Relaxed structures: Fm-3m NaBr(100) on P63/mmc BaAgSb(0001)

7 cells of NaBr(100) on 6 of BaAgSb(0001), with [01-3] along [11-20]; the film is strained by +4.5% and −3.9% in the plane and +0.2% along its normal. The learned potential PET-MAD placed the film on the substrate, for up to three pairs of terminations. DFT then relaxed up to 6 Å on each side of the interface, with the rest of the substrate held and the rest of the film rigid, and the same atoms of each slab alone.

The interface (30 Ag, 30 Ba, 49 Br, 49 Na and 30 Sb atoms), relaxed in r2SCAN+rVV10:
188
Lattice="-9.6881 0 0 -2.422 -12.5853 0 0 0 57.6" pbc="T T F"
Ba -4.962 -8.455 7.205
Ba -7.384 -4.26 7.205
Ba -0.118 -0.065 7.205
Ag -9.624 -11.15 9.031
Sb -2.42 -9.786 8.991
Ag -2.358 -6.955 9.031
Sb -4.843 -5.591 8.991
Ag -4.78 -2.76 9.031
Sb -7.264 -1.396 8.991
Sb -7.256 -9.781 9.231
Sb -9.678 -5.586 9.231
Sb -2.412 -1.391 9.231
Ag -4.889 -11.213 9.272
Ag -7.311 -7.018 9.272
Ag -9.733 -2.823 9.272
Ba -9.717 -8.404 11.397
Ba -2.451 -4.209 11.397
Ba -4.873 -0.013 11.397
Ba -12.088 -12.571 11.451
Ba -4.822 -8.376 11.451
Ba -7.244 -4.181 11.451
Sb -9.688 -11.187 13.738
Sb -4.844 -11.187 13.738
Ag -7.266 -9.789 13.738
Ag -2.422 -9.789 13.738
Sb -7.266 -6.992 13.738
Sb -2.422 -6.992 13.738
Ag -9.688 -5.593 13.738
Ag -4.844 -5.593 13.738
Sb -9.688 -2.797 13.738
Sb -4.844 -2.797 13.738
Ag -7.266 -1.398 13.738
Ag -2.422 -1.398 13.738
Ba -9.688 -8.39 16.04
Ba -4.844 -8.39 16.04
Ba -7.266 -4.195 16.04
Ba -2.422 -4.195 16.04
Ba -4.844 0 16.04
Ba 0 0 16.04
Ag -9.688 -11.187 18.342
Ag -4.844 -11.187 18.342
Sb -7.266 -9.789 18.342
Sb -2.422 -9.789 18.342
Ag -7.266 -6.992 18.342
Ag -2.422 -6.992 18.342
Sb -9.688 -5.593 18.342
Sb -4.844 -5.593 18.342
Ag -9.688 -2.797 18.342
Ag -4.844 -2.797 18.342
Sb -7.266 -1.398 18.342
Sb -2.422 -1.398 18.342
Ba -9.688 -8.39 20.644
Ba -4.844 -8.39 20.644
Ba -7.266 -4.195 20.644
Ba -2.422 -4.195 20.644
Ba -4.844 0 20.644
Ba 0 0 20.644
Sb -9.688 -11.187 22.947
Sb -4.844 -11.187 22.947
Ag -7.266 -9.789 22.947
Ag -2.422 -9.789 22.947
Sb -7.266 -6.992 22.947
Sb -2.422 -6.992 22.947
Ag -9.688 -5.593 22.947
Ag -4.844 -5.593 22.947
Sb -9.688 -2.797 22.947
Sb -4.844 -2.797 22.947
Ag -7.266 -1.398 22.947
Ag -2.422 -1.398 22.947
Ba -7.265 -12.572 25.222
Ba -9.692 -8.377 25.239
Ba -4.874 -8.385 25.317
Ba -7.281 -4.208 25.323
Ba -2.421 -4.196 25.254
Ba -0.023 -0.005 25.285
Ag -9.747 -11.203 27.433
Sb -2.46 -9.785 27.447
Ag -2.467 -6.998 27.533
Ag -4.885 -2.825 27.501
Sb -7.293 -1.402 27.514
Ag -4.82 -11.143 27.648
Ag -9.653 -2.761 27.612
Sb -2.415 -1.361 27.596
Sb -7.266 -9.75 27.72
Ag -7.256 -6.965 27.715
Sb -9.672 -5.584 27.721
Sb -4.864 -5.602 27.709
Ba -4.932 -0.049 29.413
Ba -9.849 -8.507 29.521
Ba -2.381 -4.116 29.531
Na -5.801 -6.443 30.66
Na -3.966 -11.719 32.046
Br -10.741 -10.855 32.245
Br -1.031 -2.026 32.319
Na -7.825 -1.172 32.296
Br -5.038 -9.048 32.394
Br -6.67 -3.808 32.398
Br -8.976 -7.394 32.501
Br -2.856 -5.505 32.463
Na -9.457 -4.622 32.582
Br -4.666 -0.135 32.611
Na -7.766 -9.936 32.733
Na -2.295 -8.268 32.755
Na -3.962 -2.889 32.834
Br -4.139 -11.793 35.349
Na -10.916 -10.945 35.42
Na -5.041 -9.094 35.416
Na -6.778 -3.774 35.414
Na -0.89 -1.908 35.419
Br -7.649 -1.055 35.353
Br -7.996 -10.025 35.537
Br -2.068 -8.236 35.538
Na -8.761 -7.282 35.484
Br -5.895 -6.428 35.528
Na -3.032 -5.561 35.483
Br -9.73 -4.614 35.466
Na -4.671 -0.119 35.534
Br -3.814 -2.823 35.583
Na -4.171 -11.818 38.431
Br -10.918 -10.919 38.431
Na -7.977 -10.02 38.431
Br -5.036 -9.121 38.431
Na -2.095 -8.222 38.431
Br -8.842 -7.323 38.431
Na -5.901 -6.424 38.431
Br -2.96 -5.525 38.431
Na -9.707 -4.626 38.431
Br -6.766 -3.727 38.431
Na -3.825 -2.828 38.431
Br -0.884 -1.929 38.431
Na -7.631 -1.03 38.431
Br -4.69 -0.132 38.431
Br -4.171 -11.818 41.383
Na -10.918 -10.919 41.383
Br -7.977 -10.02 41.383
Na -5.036 -9.121 41.383
Br -2.095 -8.222 41.383
Na -8.842 -7.323 41.383
Br -5.901 -6.424 41.383
Na -2.96 -5.525 41.383
Br -9.707 -4.626 41.383
Na -6.766 -3.727 41.383
Br -3.825 -2.828 41.383
Na -0.884 -1.929 41.383
Br -7.631 -1.03 41.383
Na -4.69 -0.132 41.383
Na -4.171 -11.818 44.335
Br -10.918 -10.919 44.335
Na -7.977 -10.02 44.335
Br -5.036 -9.121 44.335
Na -2.095 -8.222 44.335
Br -8.842 -7.323 44.335
Na -5.901 -6.424 44.335
Br -2.96 -5.525 44.335
Na -9.707 -4.626 44.335
Br -6.766 -3.727 44.335
Na -3.825 -2.828 44.335
Br -0.884 -1.929 44.335
Na -7.631 -1.03 44.335
Br -4.69 -0.132 44.335
Br -4.174 -11.818 47.271
Na -10.905 -10.912 47.308
Br -7.98 -10.02 47.271
Na -5.023 -9.114 47.308
Br -2.098 -8.222 47.271
Na -8.829 -7.316 47.308
Br -5.904 -6.424 47.271
Na -2.947 -5.518 47.308
Br -9.71 -4.626 47.271
Na -6.753 -3.72 47.308
Br -3.828 -2.829 47.271
Na -0.871 -1.923 47.308
Br -7.635 -1.031 47.271
Na -4.677 -0.125 47.308
Na -4.168 -11.817 50.17
Na -7.974 -10.019 50.17
Na -2.092 -8.221 50.17
Na -5.898 -6.423 50.17
Na -9.704 -4.625 50.17
Na -3.822 -2.827 50.17
Na -7.628 -1.029 50.17
Br -10.918 -10.919 50.304
Br -5.036 -9.121 50.304
Br -8.842 -7.323 50.304
Br -2.96 -5.525 50.304
Br -6.766 -3.728 50.304
Br -0.884 -1.93 50.304
Br -4.69 -0.132 50.304

The strained slab of Fm-3m NaBr(100) alone (49 Br and 49 Na atoms), relaxed in r2SCAN+rVV10:
98
Lattice="-9.6881 0 0 -2.422 -12.5853 0 0 0 32" pbc="T T F"
Br -10.946 -10.897 7.081
Br -5.069 -9.1 7.083
Br -8.87 -7.298 7.084
Br -2.988 -5.507 7.082
Br -6.794 -3.701 7.079
Br -0.926 -1.908 7.086
Br -4.72 -0.106 7.087
Na -4.197 -11.792 7.217
Na -8 -9.995 7.22
Na -2.116 -8.201 7.222
Na -5.917 -6.397 7.215
Na -9.718 -4.597 7.222
Na -3.82 -2.799 7.214
Na -7.647 -1.005 7.221
Br -4.21 -11.8 10.112
Na -10.958 -10.9 10.075
Br -8.017 -10 10.112
Na -5.076 -9.099 10.064
Br -2.134 -8.203 10.113
Na -8.877 -7.301 10.068
Br -5.94 -6.402 10.11
Na -2.997 -5.503 10.072
Br -9.744 -4.604 10.113
Na -6.796 -3.709 10.064
Br -3.864 -2.809 10.112
Na -0.919 -1.912 10.074
Br -7.669 -1.013 10.109
Na -4.726 -0.108 10.07
Na -4.212 -11.8 13.047
Br -10.959 -10.901 13.047
Na -8.018 -10.002 13.047
Br -5.077 -9.103 13.047
Na -2.136 -8.204 13.047
Br -8.883 -7.305 13.047
Na -5.942 -6.406 13.047
Br -3.001 -5.507 13.047
Na -9.748 -4.608 13.047
Br -6.807 -3.709 13.047
Na -3.866 -2.81 13.047
Br -0.925 -1.911 13.047
Na -7.672 -1.012 13.047
Br -4.731 -0.113 13.047
Br -4.212 -11.8 16
Na -10.959 -10.901 16
Br -8.018 -10.002 16
Na -5.077 -9.103 16
Br -2.136 -8.204 16
Na -8.883 -7.305 16
Br -5.942 -6.406 16
Na -3.001 -5.507 16
Br -9.748 -4.608 16
Na -6.807 -3.709 16
Br -3.866 -2.81 16
Na -0.925 -1.911 16
Br -7.672 -1.012 16
Na -4.731 -0.113 16
Na -4.212 -11.8 18.952
Br -10.959 -10.901 18.952
Na -8.018 -10.002 18.952
Br -5.077 -9.103 18.952
Na -2.136 -8.204 18.952
Br -8.883 -7.305 18.952
Na -5.942 -6.406 18.952
Br -3.001 -5.507 18.952
Na -9.748 -4.608 18.952
Br -6.807 -3.709 18.952
Na -3.866 -2.81 18.952
Br -0.925 -1.911 18.952
Na -7.672 -1.012 18.952
Br -4.731 -0.113 18.952
Br -4.215 -11.8 21.888
Na -10.946 -10.894 21.925
Br -8.021 -10.002 21.888
Na -5.064 -9.096 21.925
Br -2.139 -8.204 21.888
Na -8.87 -7.298 21.925
Br -5.945 -6.406 21.888
Na -2.987 -5.5 21.925
Br -9.751 -4.608 21.888
Na -6.794 -3.702 21.925
Br -3.869 -2.81 21.888
Na -0.912 -1.904 21.925
Br -7.675 -1.012 21.888
Na -4.718 -0.106 21.925
Na -4.209 -11.798 24.787
Na -8.015 -10 24.787
Na -2.133 -8.203 24.787
Na -5.939 -6.405 24.787
Na -9.745 -4.607 24.787
Na -3.863 -2.809 24.787
Na -7.669 -1.011 24.787
Br -10.959 -10.901 24.921
Br -5.077 -9.103 24.921
Br -8.883 -7.305 24.921
Br -3.001 -5.507 24.921
Br -6.807 -3.709 24.921
Br -0.925 -1.911 24.921
Br -4.731 -0.114 24.921
